Relaxed point defects in GaSnSbO6 (P42nm)

Each is one defect in a periodic cell, named by the atoms that it adds and removes. Nearby atoms may have rearranged, and its site needn't be the most stable one. Unless it was free, the lattice is the bulk crystal's, which may come from another functional.

O in place of one Sn atom (Ga10O61Sb10Sn9, charge -1, atomic moments summing to 0.9 μB), loosely relaxed in r2SCAN:
90
Lattice="0 4.6563 9.2848 9.3125 4.6563 0 -4.6563 9.3125 0" pbc="T T T"
Ga 0.018 4.665 0.023
O -1.34 7.868 0.007
O 3.26 7.938 0.048
Ga -4.526 9.195 0.004
O 1.41 10.708 0.006
O 6.112 10.665 0.004
O 1.37 1.409 0.058
O -1.362 3.163 0.104
O 3.228 3.232 0.076
O 6.082 6.037 0.075
O 1.415 6.095 0.052
O -3.684 8.325 1.384
O 5.568 3.736 1.477
O 0.932 3.773 1.505
O -0.925 5.576 1.495
O 3.749 5.603 1.493
Sb -2.335 7.009 1.532
O 0.966 8.436 1.515
O 5.535 8.415 1.493
O -0.875 10.246 1.493
O 3.745 10.29 1.49
Sb 2.317 11.656 1.467
Sb 2.29 2.29 1.597
O 8.278 5.353 1.625
Sb 2.343 7.006 1.552
Sb 6.903 7.027 1.575
O 3.983 13.977 2.8
O 3.139 12.759 2.993
O 3.243 3.226 3.089
Sn -0.006 4.669 3.086
Sn 4.64 4.652 3.08
O 1.46 6.127 3.09
O 6.059 6.124 3.101
O -1.394 7.837 3.077
O 3.22 7.891 3.093
O 7.834 7.87 3.08
Sn -0.001 9.329 3.086
Sn 4.645 9.369 3.082
O 6.144 10.73 3.076
O -3.208 10.791 3.094
O 1.537 10.847 3.097
Ga 2.338 6.997 4.65
Ga 6.96 6.999 4.648
Ga -2.389 11.592 4.59
Ga 6.945 11.694 4.631
O 0.911 3.763 4.691
O -0.926 5.601 4.683
O 3.725 5.588 4.686
O 0.962 8.42 4.679
O 5.548 8.398 4.672
O -0.879 10.236 4.693
O 3.735 10.278 4.695
Ga 2.304 11.655 4.715
O 5.587 12.957 4.727
O 0.936 13.071 4.688
O 3.672 15.001 4.816
O 5.998 6.093 6.143
O 7.869 7.958 6.14
O -3.211 10.704 6.128
O -1.393 12.545 6.12
O 3.228 12.563 6.144
Sb 4.715 13.926 6.081
Sb -0.007 4.682 6.184
O 1.406 6.09 6.155
O -1.353 7.87 6.173
O 3.247 7.921 6.161
Sb 0.011 9.296 6.197
Sb 4.666 9.314 6.198
O 1.403 10.718 6.181
O 6.107 10.657 6.179
Sb -0.025 13.966 6.189
O 5.52 8.407 7.742
O -0.869 10.157 7.744
O 3.783 10.198 7.744
Sn -2.303 11.619 7.706
Sn 7.003 11.618 7.744
Sn 2.343 11.665 7.744
O -3.75 13.067 7.678
O 0.891 13.109 7.723
O 5.548 13.057 7.725
O -0.903 14.836 7.737
O 3.81 14.83 7.674
Sn 2.349 16.267 7.685
Sn 2.325 6.984 7.758
O 0.897 8.443 7.754
O 8.467 10.171 7.778
Ga 4.678 13.993 9.224
Ga 4.631 9.284 9.281
Ga -0.006 13.952 9.282
O 3.25 17.216 9.275

O in place of one Sn atom (Ga10O61Sb10Sn9, charge -3, atomic moments summing to 0.9 μB), loosely relaxed in r2SCAN:
90
Lattice="0 4.6563 9.2848 9.3125 4.6563 0 -4.6563 9.3125 0" pbc="T T T"
O -1.429 3.312 0.018
Ga 4.675 4.644 0.001
Ga -0.025 4.682 0.018
O 6.007 6.089 0.009
O -1.322 7.872 0.001
Ga 0 9.296 0.006
O 6.112 10.682 0.02
O 1.418 1.449 0.052
O 3.263 3.256 0.094
O 1.413 6.084 0.066
O 3.277 7.894 0.056
Ga 4.657 13.996 0.146
O 8.335 5.591 1.441
O -3.616 8.416 1.39
O 3.74 10.162 1.437
Sb 2.365 11.612 1.436
O 5.654 3.743 1.5
O 0.919 3.786 1.506
O -0.905 5.627 1.505
O 3.755 5.579 1.512
Sb 7.035 6.94 1.528
Sb -2.336 7.047 1.534
O 0.98 8.427 1.521
O 5.597 8.362 1.48
O -0.863 10.256 1.495
Sb 2.291 2.31 1.608
Sb 2.359 6.988 1.564
O 3.741 12.342 2.7
O 3.27 3.258 3.083
Sn -0.023 4.676 3.094
Sn 4.708 4.656 3.095
O 1.459 6.128 3.101
O 6.058 6.161 3.092
O -1.371 7.854 3.084
O 3.233 7.877 3.102
O 7.82 7.922 3.079
Sn 4.705 9.323 3.052
Sn 0.021 9.352 3.088
O 6.172 10.726 3.07
O -3.163 10.807 3.12
O 1.543 10.835 3.087
O 2.969 13.072 3.596
Ga -2.351 7.044 4.629
Ga 7.018 6.973 4.615
Ga -2.376 11.63 4.604
O 0.918 3.797 4.703
O -0.908 5.631 4.698
O 3.731 5.598 4.689
Ga 2.344 6.995 4.657
O 0.97 8.432 4.685
O 5.571 8.384 4.678
O 3.753 10.24 4.678
O -0.858 10.268 4.698
O 0.855 13.015 4.748
O 5.624 12.958 4.749
Ga 2.326 11.626 4.752
O 3.699 14.994 4.779
Sb 4.684 13.951 6.04
O 6.004 6.084 6.137
O 7.874 7.983 6.133
O -3.217 10.728 6.127
O -1.433 12.587 6.144
Sb -0.004 4.701 6.217
O 1.418 6.109 6.168
O -1.341 7.892 6.163
O 3.259 7.918 6.16
Sb 0.007 9.313 6.2
Sb 4.684 9.31 6.189
O 1.423 10.703 6.191
O 6.111 10.657 6.166
O 3.245 12.538 6.207
Sb -0.036 13.982 6.205
O 5.527 8.391 7.733
O -0.859 10.221 7.722
O 3.767 10.163 7.733
Sn -2.353 11.655 7.718
Sn 6.982 11.652 7.727
O -3.775 13.119 7.731
O 0.884 13.1 7.732
O 5.547 13.09 7.685
O 3.812 14.823 7.683
Sn 2.372 16.262 7.662
Sn 2.34 7.019 7.769
O 0.905 8.473 7.754
O 8.455 10.232 7.755
Sn 2.345 11.651 7.765
O -0.892 14.859 7.752
Ga 4.721 13.947 9.221
O 3.265 17.189 9.238
O 1.41 15.352 9.275

O in place of one Sn atom (Ga10O61Sb10Sn9, charge +1, atomic moments summing to 2.6 μB), loosely relaxed in r2SCAN:
90
Lattice="0 4.6563 9.2848 9.3125 4.6563 0 -4.6563 9.3125 0" pbc="T T T"
Ga 0.03 4.637 0.017
O -1.379 7.892 0.043
O 6.085 10.712 0.047
O 1.382 1.401 0.052
O -1.354 3.154 0.103
O 3.238 3.222 0.068
O 6.071 6.049 0.066
O 1.404 6.082 0.068
O 3.261 7.929 0.061
O -3.646 8.386 1.388
Sb 2.3 11.656 1.443
O 0.945 3.726 1.518
O 5.553 3.733 1.475
O 8.272 5.346 1.533
O -0.915 5.544 1.504
O 3.739 5.588 1.498
O 0.961 8.434 1.511
O 5.553 8.443 1.512
O -0.888 10.234 1.513
O 3.736 10.3 1.494
Sb 2.316 2.278 1.577
Sb -2.294 6.973 1.564
Sb 2.341 6.998 1.562
Sb 6.899 7.026 1.571
O 4.016 13.916 2.661
O 3.166 12.793 2.921
O 3.227 3.197 3.092
Sn 0.029 4.645 3.088
Sn 4.641 4.652 3.078
O 1.46 6.12 3.099
O 6.061 6.135 3.101
O -1.395 7.849 3.091
O 7.87 7.837 3.083
O 3.217 7.89 3.097
Sn 0.035 9.33 3.094
Sn 4.619 9.383 3.085
O -3.264 10.794 3.135
O 6.12 10.768 3.096
O 1.541 10.86 3.091
Ga -2.304 7.007 4.635
Ga 2.344 6.997 4.649
Ga 6.913 7.094 4.62
Ga -2.328 11.609 4.633
O 0.929 3.726 4.688
O -0.914 5.58 4.673
O 3.734 5.575 4.69
O 0.962 8.424 4.693
O 5.538 8.445 4.675
O -0.884 10.237 4.689
O 3.719 10.299 4.692
Ga 2.284 11.638 4.726
O 0.933 13.048 4.681
O 5.594 13.019 4.696
O 3.5 14.855 4.868
O 1.413 6.075 6.147
O 7.883 7.959 6.119
O -3.231 10.698 6.128
O -1.393 12.535 6.142
O 1.422 15.367 6.102
Sb 0.01 4.666 6.174
O -1.375 7.886 6.162
O 3.257 7.921 6.154
Sb 0.007 9.301 6.204
Sb 4.643 9.344 6.2
O 1.397 10.726 6.19
O 6.06 10.738 6.152
O 3.265 12.546 6.153
Sb 4.724 13.914 6.174
Sb -0.012 13.955 6.184
Sn 2.333 6.981 7.741
O 0.892 8.432 7.749
O 5.535 8.433 7.719
O 8.459 10.172 7.748
Sn -2.314 11.618 7.729
Sn 7.011 11.617 7.742
O -3.754 13.071 7.693
O 0.891 13.104 7.726
O -0.876 14.843 7.725
O 3.809 14.83 7.696
Sn 2.353 16.292 7.671
O -0.883 10.153 7.756
O 3.774 10.201 7.753
Sn 2.334 11.657 7.762
O 5.57 13.077 7.765
Ga -4.579 13.905 9.243
Ga 4.632 9.292 9.279
Ga 0.002 13.958 9.281
Ga 4.656 13.998 9.271
O 1.402 15.371 9.268
O 3.261 17.212 9.264

Ga in place of one O atom (Ga11O59Sb10Sn10, charge +1), loosely relaxed in r2SCAN:
90
Lattice="0 4.6563 9.2848 9.3125 4.6563 0 -4.6563 9.3125 0" pbc="T T T"
Ga -0.003 0.015 0.011
O 1.416 1.398 0.037
O -1.378 3.228 0.036
Ga 0.014 4.629 0.026
Ga 4.63 4.67 0.03
Ga 0.002 9.312 0.017
Ga 4.69 9.305 0.001
O 6.056 10.741 0.039
O 3.272 3.232 0.054
O 1.4 6.051 0.075
O 6.038 6.065 0.072
O 3.286 7.86 0.06
O 1.29 10.814 0.107
O 3.235 12.612 0.086
Sb 2.33 2.32 1.54
O 0.934 3.727 1.523
O 5.618 3.788 1.526
O -0.91 5.576 1.491
O 3.699 5.556 1.509
O 8.408 5.606 1.506
Sb -2.311 6.988 1.508
Sb 6.997 7.012 1.539
O -3.698 8.418 1.492
O 0.938 8.403 1.509
O 5.597 8.433 1.481
O -0.966 10.191 1.527
O 3.693 10.218 1.51
Sb 2.333 6.986 1.558
Sb 2.322 11.644 1.574
O 3.272 3.238 3.045
O 5.982 6.266 3.044
O 6.101 10.753 3.05
Sn 0.005 4.676 3.084
Sn 4.695 4.713 3.077
O 1.464 6.098 3.115
O -1.392 7.798 3.068
O 3.21 7.858 3.103
O 7.834 7.947 3.074
Sn -0.014 9.292 3.091
Sn 4.643 9.316 3.062
O -3.178 10.815 3.139
O 1.395 10.777 3.112
O 3.258 12.477 3.099
Sn 4.696 13.97 3.07
O 3.438 14.892 4.373
Ga 6.921 7.092 4.586
Ga 2.314 11.637 4.614
Ga 6.96 11.564 4.577
Ga -2.195 11.838 4.57
O 5.759 13.115 4.619
O 0.915 3.697 4.71
O -0.915 5.578 4.711
O 3.783 5.61 4.703
Ga 2.362 6.969 4.651
O 0.928 8.369 4.687
O 5.555 8.432 4.707
O 3.722 10.253 4.67
O 0.939 13.066 4.668
O -0.984 10.178 4.766
O 1.418 6.051 6.147
O 3.238 7.929 6.149
Ga -2.783 9.507 6.06
O 1.442 10.721 6.142
O 6.059 10.738 6.127
O 3.139 12.537 6.146
O -1.364 12.613 6.118
Sb 0.002 4.655 6.206
O 7.93 7.853 6.164
O -1.466 8.025 6.176
Sb 0.153 9.289 6.226
Sb 4.613 9.363 6.183
Sb 0.055 13.986 6.19
Sb 4.001 14.261 6.189
O 1.536 15.329 6.168
Sn 2.371 6.949 7.732
O 5.497 8.493 7.725
O -0.758 10.172 7.746
O 3.765 10.217 7.74
O 8.416 10.201 7.721
Sn -2.308 11.611 7.68
O -3.786 13.076 7.726
O 0.889 13.095 7.749
O 5.645 13.181 7.709
O -0.818 14.871 7.723
O 0.932 8.383 7.76
Sn 2.301 11.629 7.779
Sn 6.93 11.608 7.764
Sn 2.248 16.397 7.812
O 3.502 14.82 8.017
O -1.392 12.553 9.279

Ga in place of one O atom (Ga11O59Sb10Sn10, charge +3), loosely relaxed in r2SCAN:
90
Lattice="0 4.6563 9.2848 9.3125 4.6563 0 -4.6563 9.3125 0" pbc="T T T"
Ga 0.227 2.212 0.018
O -1.384 3.25 0.049
O 3.29 3.258 0.041
Ga 4.675 4.671 0
Ga 0.003 4.957 0.023
O 1.475 6.1 0.04
O 6.085 6.062 0.049
O -1.381 7.864 0.045
O 3.269 7.932 0.043
Ga 0.036 9.238 0.008
O 3.102 12.497 0.036
O 1.361 10.673 0.054
O 6.024 10.769 0.05
O 0.842 3.691 1.422
O 8.51 5.695 1.371
O 5.547 3.714 1.508
O -0.939 5.592 1.535
O 3.773 5.597 1.5
O 0.936 8.366 1.528
O 5.569 8.434 1.492
O -3.705 8.463 1.475
O -0.915 10.175 1.494
O 3.712 10.254 1.508
Sb 2.417 2.301 1.57
Sb -2.334 6.996 1.556
Sb 2.382 7.01 1.556
Sb 6.887 7.01 1.586
Sb 2.246 11.587 1.574
O 3.185 12.56 3.04
O 3.191 3.213 3.092
Sn 0.007 4.65 3.103
Sn 4.653 4.651 3.093
O 1.481 6.064 3.056
O 6.136 6.07 3.104
O -1.47 7.878 3.09
O 3.225 7.869 3.108
O 7.867 7.858 3.073
Sn 0.006 9.275 3.112
Sn 4.643 9.347 3.09
O 1.436 10.738 3.135
O -3.212 10.773 3.101
O 6.088 10.795 3.084
Sn 4.653 13.987 3.096
Ga 2.324 6.949 4.615
Ga -2.321 7.008 4.634
O 0.922 3.742 4.706
O -0.897 5.606 4.7
O 3.726 5.558 4.693
Ga 7 7.027 4.66
O 0.912 8.337 4.707
O 5.601 8.416 4.668
O -0.919 10.212 4.706
O 3.759 10.279 4.689
Ga -2.33 11.625 4.662
Ga 2.335 11.646 4.65
O 0.91 13.009 4.681
O 5.573 13.062 4.693
O 3.737 14.935 4.677
O 3.268 7.95 6.075
O 6.113 10.698 6.132
O 3.249 12.587 6.124
O 1.38 15.368 6.104
Sb 0.023 4.691 6.195
O 1.438 6.086 6.191
O -1.4 7.888 6.18
O 7.895 7.973 6.215
Sb 0.008 9.286 6.192
Sb 4.682 9.337 6.166
O -3.256 10.729 6.16
O 1.44 10.656 6.187
O -1.418 12.551 6.151
Sb 0 13.928 6.173
Sb 4.641 14.003 6.179
Sn 2.521 7.046 7.662
O 5.501 8.414 7.719
O -0.87 10.187 7.73
O 3.821 10.214 7.723
Sn -2.324 11.633 7.724
Sn 2.38 11.668 7.714
Sn 6.881 11.668 7.704
O 0.89 13.073 7.718
O 5.512 13.132 7.741
O -0.874 14.803 7.75
O 3.756 14.873 7.721
Sn 2.236 16.231 7.706
O -3.752 13.122 7.755
O -0.745 5.666 7.89
O 0.831 8.32 7.857
Ga 4.614 14.017 9.282
Ga 4.538 18.22 9.277

Ga in place of one O atom (Ga11O59Sb10Sn10, charge +5), loosely relaxed in r2SCAN:
90
Lattice="0 4.6563 9.2848 9.3125 4.6563 0 -4.6563 9.3125 0" pbc="T T T"
O 1.436 1.346 0.049
O -1.466 3.327 0.047
Ga -0.031 4.637 0.043
O 5.982 6.157 0.027
O 3.277 7.857 0.04
Ga -4.643 9.304 0.008
Ga 4.636 9.342 0.027
O 3.299 12.558 0.043
O 3.271 3.21 0.058
O 1.388 5.988 0.115
Ga 0.01 9.36 0.066
O 1.41 10.728 0.061
O 6.036 10.789 0.065
O -1.418 7.989 0.189
O 8.295 5.639 1.405
Sb 2.332 2.316 1.526
O 0.891 3.688 1.54
O 5.661 3.759 1.455
O 3.795 5.55 1.535
O -0.97 5.658 1.543
Sb 6.918 7.06 1.526
O 0.97 8.317 1.477
O 5.547 8.455 1.532
O 3.733 10.245 1.524
Sb 2.365 11.651 1.526
Sb 2.386 6.912 1.564
Sb -2.419 7.021 1.615
O -3.798 8.447 1.612
O -0.922 10.197 1.643
O 3.295 3.219 3.022
Sn 4.827 4.642 3.043
Sn 4.344 14.095 3.028
Sn -0.068 4.676 3.058
O 1.482 6.021 3.126
O 6.169 6.123 3.134
O 3.189 7.827 3.127
O 7.851 7.866 3.088
Sn 0.266 9.238 3.071
Sn 4.602 9.318 3.116
O -3.309 10.742 3.065
O 1.483 10.788 3.081
O 3.149 12.527 3.148
O -1.528 8.002 3.211
O 6.057 10.804 3.163
Ga -2.333 9.537 4.016
Ga 2.566 3.656 4.624
O 0.784 3.671 4.726
O 3.618 5.329 4.705
O -0.917 5.579 4.698
Ga 2.325 6.957 4.666
Ga 6.965 7.103 4.668
O 0.945 8.332 4.737
O 5.568 8.443 4.702
O -0.831 10.229 4.701
O 3.677 10.21 4.716
Ga 6.949 11.43 4.731
Ga 2.26 11.557 4.67
O 0.937 13.033 4.727
O 5.578 13.211 4.744
O 3.758 14.975 4.788
O 3.28 7.807 6.141
O -1.469 7.929 6.104
O 1.42 15.407 6.143
Sb -0.063 4.687 6.241
O 1.436 5.975 6.153
O 7.856 7.966 6.173
Sb 0.021 9.251 6.243
Sb 4.601 9.291 6.213
O 1.348 10.686 6.18
O 5.968 10.767 6.205
O 3.16 12.441 6.173
O -1.339 12.516 6.232
Sb 4.388 13.845 6.257
Sb 0.129 13.97 6.283
Sn 2.342 6.953 7.741
O 5.519 8.463 7.746
O 3.701 10.123 7.746
O -0.954 10.171 7.723
Sn 6.965 11.681 7.748
O -3.791 13.002 7.689
O 5.589 13.267 7.668
O 3.756 14.901 7.739
O 0.85 8.384 7.774
O 8.44 10.234 7.768
Sn 2.262 11.537 7.803
O 0.897 13.054 7.814
O -0.86 14.809 7.761
Sn 2.295 16.36 7.754
Sn -2.206 11.75 7.887
Ga 4.648 9.319 9.281

Ga in place of one O atom (Ga11O59Sb10Sn10, charge +2, atomic moments summing to 0.8 μB), loosely relaxed in r2SCAN:
90
Lattice="0 4.6563 9.2848 9.3125 4.6563 0 -4.6563 9.3125 0" pbc="T T T"
O 1.411 1.383 0.041
O -1.432 3.272 0.024
Ga -0.006 4.638 0.031
Ga 4.631 4.671 0.023
Ga 9.301 4.665 0.007
O -1.406 7.91 0.016
Ga 0.007 9.318 0.013
O 6.061 10.722 0.021
O 3.259 3.233 0.053
O 1.4 6.028 0.083
O 6.051 6.064 0.078
O 3.235 7.897 0.069
Ga 4.659 9.306 0.054
O 1.347 10.772 0.073
O 3.237 12.602 0.07
Sb 2.32 2.314 1.532
O 0.907 3.712 1.521
O 5.602 3.765 1.51
O -0.935 5.586 1.492
O 3.737 5.59 1.512
O 8.41 5.626 1.501
Sb -2.333 6.999 1.515
Sb 6.992 7.02 1.548
O -3.724 8.418 1.502
O 0.919 8.379 1.5
O 5.568 8.398 1.519
O -0.953 10.203 1.527
O 3.707 10.233 1.521
Sb 2.327 6.975 1.565
Sb 2.318 11.648 1.558
O 3.269 3.268 3.005
O 6.086 10.729 3.031
Sn -0.02 4.686 3.074
Sn 4.721 4.715 3.071
O 1.45 6.091 3.111
O 6.097 6.182 3.093
O -1.434 7.817 3.092
O 3.188 7.856 3.114
O 7.854 7.914 3.093
Sn 0.001 9.273 3.071
Sn 4.622 9.301 3.087
O 1.408 10.765 3.105
O 3.217 12.518 3.099
Sn 4.648 13.999 3.064
O -3.167 10.812 3.169
Ga -2.223 12 4.542
Ga 6.964 7.063 4.635
Ga 6.926 11.487 4.56
Ga 2.303 11.636 4.611
O 5.703 13.064 4.592
O 3.628 14.902 4.598
O 0.876 3.737 4.706
O -0.919 5.599 4.708
O 3.75 5.568 4.69
Ga 2.355 6.95 4.652
O 0.912 8.36 4.687
O 5.568 8.433 4.709
O 3.726 10.259 4.681
O 0.925 13.054 4.679
O -0.958 10.205 4.757
Ga -2.581 9.615 5.65
O 3.229 7.916 6.149
O 1.45 10.717 6.137
O 6.046 10.752 6.132
O -1.386 12.605 6.13
Sb -0.019 4.679 6.217
O 1.409 6.057 6.152
O 7.92 7.898 6.166
O -1.498 8.09 6.187
Sb 0.188 9.272 6.247
Sb 4.611 9.343 6.191
O 3.156 12.518 6.156
Sb 0.057 14 6.192
O 1.456 15.389 6.161
Sb 4.294 14.041 6.29
Sn 2.369 6.941 7.74
O 5.508 8.498 7.734
O -0.765 10.214 7.723
O 3.762 10.214 7.744
O 8.422 10.239 7.73
Sn -2.297 11.637 7.711
O -3.795 13.062 7.713
O 0.88 13.085 7.739
O -0.844 14.843 7.734
O 0.912 8.371 7.787
Sn 2.288 11.618 7.788
Sn 6.906 11.632 7.759
O 5.47 13.104 7.763
Sn 2.265 16.385 7.773
O 3.624 14.873 7.899

Ga in place of one O atom (Ga11O59Sb10Sn10, charge +4, atomic moments summing to 0.7 μB), loosely relaxed in r2SCAN:
90
Lattice="0 4.6563 9.2848 9.3125 4.6563 0 -4.6563 9.3125 0" pbc="T T T"
Ga -0.006 4.651 0.034
Ga 4.648 4.661 0.003
O 6.009 6.123 0.041
Ga 4.618 9.316 0.046
Ga 4.658 13.962 0.007
O 1.433 1.35 0.052
O 3.258 3.217 0.06
O -1.446 3.329 0.055
O 1.415 5.996 0.074
O 3.267 7.856 0.081
O -1.447 7.965 0.116
Ga -0.007 9.329 0.054
O 1.384 10.719 0.08
O 6.026 10.758 0.073
O 3.271 12.567 0.055
O 8.318 5.647 1.417
Sb 2.332 2.308 1.536
O 0.899 3.695 1.546
O 5.639 3.741 1.464
O 3.783 5.543 1.54
O -0.94 5.68 1.529
Sb 6.927 7.055 1.524
O 0.938 8.297 1.485
O 5.54 8.434 1.541
O 3.726 10.236 1.539
Sb 2.349 11.635 1.534
Sb 2.365 6.9 1.565
Sb -2.406 7.029 1.587
O -3.803 8.432 1.582
O -0.917 10.195 1.618
O 3.292 3.219 3.03
Sn 4.824 4.642 3.046
Sn 4.368 14.068 3.029
Sn -0.083 4.68 3.057
O 1.477 6.012 3.132
O 6.145 6.133 3.118
O 3.176 7.827 3.128
O 7.831 7.889 3.083
Sn 0.252 9.254 3.069
Sn 4.608 9.309 3.119
O -3.281 10.718 3.072
O 1.495 10.783 3.11
O 6.091 10.772 3.13
O 3.14 12.526 3.126
O -1.527 8.018 3.196
Ga -2.342 9.529 4.105
Ga 2.555 3.665 4.629
O 5.56 13.123 4.647
O 0.771 3.68 4.721
O 3.611 5.333 4.704
O -0.921 5.597 4.7
Ga 2.321 6.963 4.668
Ga 6.97 7.078 4.662
O 0.937 8.333 4.736
O 5.567 8.426 4.704
O -0.811 10.248 4.698
O 3.712 10.229 4.722
Ga 6.928 11.443 4.712
Ga 2.322 11.612 4.689
O 0.936 13.037 4.728
O 3.688 14.959 4.715
O 6.048 6.11 6.144
O 3.27 7.824 6.143
O -1.499 7.986 6.092
Sb -0.08 4.688 6.242
O 1.434 5.971 6.152
O 7.857 7.948 6.179
Sb 0.045 9.278 6.243
Sb 4.62 9.29 6.218
O 1.396 10.707 6.182
O 6.013 10.731 6.204
O -1.348 12.531 6.235
O 3.238 12.555 6.169
Sb 0.128 13.966 6.284
Sb 4.532 14.001 6.273
Sn 2.343 6.948 7.742
O 3.731 10.142 7.745
O -0.929 10.175 7.723
O -3.813 13.022 7.699
O 0.85 8.373 7.764
O 5.512 8.444 7.755
O 8.437 10.254 7.766
Sn 2.335 11.604 7.777
Sn -2.288 11.677 7.825
Sn 6.959 11.695 7.753
O 0.91 13.062 7.811
O 5.527 13.152 7.771
O -0.854 14.82 7.759
O 3.681 14.858 7.817
Sn 2.288 16.338 7.767

Ga in place of one Sb atom (Ga11O60Sb9Sn10, charge -2), loosely relaxed in r2SCAN:
90
Lattice="0 4.6563 9.2848 9.3125 4.6563 0 -4.6563 9.3125 0" pbc="T T T"
Ga 0.002 4.669 0
Ga 9.293 4.671 0.027
O 1.421 6.065 0.018
O -1.425 7.912 0.02
O 1.403 1.418 0.057
O -1.387 3.245 0.058
O 3.249 3.245 0.053
O 6.078 6.035 0.052
O 3.253 7.895 0.053
O 1.393 10.715 0.063
O 6.06 10.729 0.058
O 3.237 12.575 0.061
O 5.568 3.715 1.513
O 0.927 3.757 1.511
O -0.909 5.604 1.496
O 3.731 5.56 1.498
O 8.399 5.579 1.536
Sb -2.337 7.006 1.538
Sb 2.329 6.974 1.53
Sb 6.989 6.977 1.544
O -3.741 8.41 1.526
O 0.915 8.38 1.502
O 5.578 8.378 1.483
O -0.924 10.233 1.507
O 3.739 10.22 1.498
Sb 2.323 2.334 1.561
Sb 2.336 11.626 1.554
O 3.198 3.21 3.107
Sn -0.022 4.673 3.093
Sn 4.653 4.651 3.089
O 1.45 6.106 3.084
O 6.089 6.109 3.079
O -1.433 7.863 3.077
O 3.207 7.853 3.078
O 7.847 7.885 3.08
Sn 0.008 9.315 3.09
Sn 4.676 9.295 3.069
O 6.125 10.745 3.073
O -3.209 10.778 3.09
O 1.46 10.751 3.104
O 3.202 12.507 3.087
Sn 4.654 13.967 3.174
Ga 7.033 6.931 4.648
Ga 2.331 6.985 4.642
Ga 6.933 11.691 4.646
O 0.906 3.768 4.694
O -0.933 5.612 4.686
O 3.728 5.579 4.687
O 0.928 8.385 4.687
O 5.589 8.357 4.673
O -0.91 10.236 4.682
O 3.752 10.197 4.68
Ga -2.37 11.619 4.676
Ga 2.373 11.658 4.672
O 0.91 13.041 4.683
O 5.588 13.036 4.692
O 3.724 14.901 4.693
O 1.401 6.07 6.15
O -1.376 7.894 6.147
O 3.255 7.896 6.148
O -3.248 10.732 6.131
O 6.091 10.68 6.148
O 3.249 12.547 6.127
O 1.377 15.384 6.147
Sb -0.034 4.68 6.202
O 7.877 7.941 6.151
Sb -0.003 9.316 6.194
Sb 4.689 9.286 6.185
O 1.405 10.7 6.151
O -1.404 12.579 6.154
Sb 0.004 13.962 6.194
Ga 4.656 13.969 6.188
Sn 2.326 6.984 7.733
O 0.883 8.432 7.74
O 5.547 8.389 7.736
O -0.88 10.191 7.741
O 3.795 10.159 7.732
O 8.419 10.229 7.75
Sn -2.384 11.611 7.7
Sn 2.382 11.67 7.694
Sn 6.94 11.691 7.726
O -3.795 13.12 7.746
O 0.878 13.089 7.741
O 5.53 13.092 7.735
O 3.783 14.841 7.737
O -0.882 14.852 7.739
Sn 2.373 16.242 7.728
Ga 4.658 13.967 9.213
Ga 4.678 9.291 9.279
Ga -0.007 13.959 9.283

Ga in place of one Sb atom (Ga11O60Sb9Sn10, charge -1, atomic moments summing to 0.8 μB), loosely relaxed in r2SCAN:
90
Lattice="0 4.6563 9.2848 9.3125 4.6563 0 -4.6563 9.3125 0" pbc="T T T"
Ga 0 4.666 0.001
Ga 9.298 4.669 0.022
O 1.414 6.065 0.025
O -1.419 7.908 0.028
O 3.253 7.897 0.049
Ga -0.004 9.304 -0.001
O 1.402 1.414 0.052
O -1.392 3.246 0.055
O 3.25 3.245 0.05
O 6.073 6.043 0.051
O 1.396 10.716 0.058
O 6.059 10.726 0.053
O 3.243 12.572 0.056
O 0.926 3.749 1.509
O 5.573 3.721 1.512
O -0.915 5.595 1.499
O 3.733 5.564 1.499
O 8.396 5.578 1.531
Sb -2.334 7 1.542
Sb 2.328 6.975 1.535
Sb 6.989 6.979 1.546
O -3.738 8.405 1.521
O 0.917 8.383 1.502
O 5.58 8.382 1.491
O -0.926 10.231 1.507
O 3.737 10.225 1.5
Sb 2.324 2.331 1.556
Sb 2.335 11.632 1.55
O 3.202 3.207 3.099
Sn -0.013 4.668 3.091
Sn 4.654 4.652 3.088
O 1.449 6.106 3.086
O 6.099 6.104 3.086
O -1.442 7.865 3.084
O 3.207 7.855 3.081
O 7.857 7.874 3.087
Sn 0.005 9.314 3.088
Sn 4.668 9.3 3.073
O -3.212 10.772 3.096
O 1.456 10.756 3.098
O 6.115 10.754 3.081
O 3.207 12.511 3.094
Sn 4.656 13.966 3.148
Ga 2.33 6.985 4.642
Ga 7.013 6.953 4.648
Ga 6.951 11.671 4.646
O 0.913 3.756 4.696
O -0.93 5.6 4.684
O 3.728 5.576 4.686
O 0.928 8.389 4.686
O 5.585 8.369 4.675
O -0.917 10.235 4.688
O 3.746 10.21 4.687
Ga -2.352 11.632 4.661
Ga 2.355 11.646 4.659
O 0.917 13.042 4.688
O 5.584 13.042 4.705
O 3.727 14.895 4.706
O 1.402 6.07 6.148
O -1.385 7.896 6.144
O 3.254 7.897 6.146
O 7.887 7.931 6.148
O -3.258 10.723 6.124
O 6.082 10.692 6.145
O 3.258 12.557 6.122
O 1.385 15.383 6.145
Sb -0.025 4.679 6.197
Sb 0.002 9.313 6.191
Sb 4.682 9.288 6.186
O 1.406 10.709 6.15
O -1.406 12.57 6.153
Sb -0.002 13.966 6.191
Ga 4.657 13.968 6.207
Sn 2.326 6.984 7.731
O 0.882 8.435 7.738
O 5.545 8.401 7.735
O -0.886 10.188 7.733
O 3.792 10.172 7.728
O 8.422 10.217 7.746
Sn -2.366 11.622 7.711
Sn 2.365 11.658 7.707
Sn 6.953 11.676 7.727
O -3.793 13.108 7.739
O 0.884 13.092 7.733
O 5.532 13.093 7.735
O -0.882 14.848 7.737
O 3.782 14.839 7.736
Sn 2.362 16.256 7.73
Ga 4.657 13.966 9.233
Ga 4.672 9.294 9.281
